Relaxed crystal structures

BaMgGeSe4 (Ama2), relaxed in r2SCAN+rVV10:
{"group": "Ama2", "cell": {"a": 11.272, "b": 10.967, "c": 6.655}, "sites": [["Ba", "4a", 0, 0, 0], ["Mg", "4b", 0.25, 0.1623, 0.4274], ["Ge", "4b", 0.25, 0.2799, -0.0079], ["Se", "8c", 0.0846, 0.2649, 0.2112], ["Se", "4b", 0.25, 0.1, 0.793], ["Se", "4b", 0.25, 0.4416, 0.764]]}

LiAlGeSe4 (I-4), relaxed in r2SCAN+rVV10:
{"group": "I-4", "cell": {"a": 5.917, "c": 9.951}, "sites": [["Li", "2a", 0, 0, 0], ["Al", "2b", 0, 0, 0.5], ["Ge", "2c", 0, 0.5, 0.25], ["Se", "8g", 0.2559, 0.2658, 0.1317]]}

MgZnGeSe4 (I-4), relaxed in r2SCAN+rVV10:
{"group": "I-4", "cell": {"a": 5.88, "c": 10.332}, "sites": [["Mg", "2a", 0, 0, 0], ["Zn", "2b", 0, 0, 0.5], ["Ge", "2c", 0, 0.5, 0.25], ["Se", "8g", 0.2555, 0.2626, 0.1361]]}
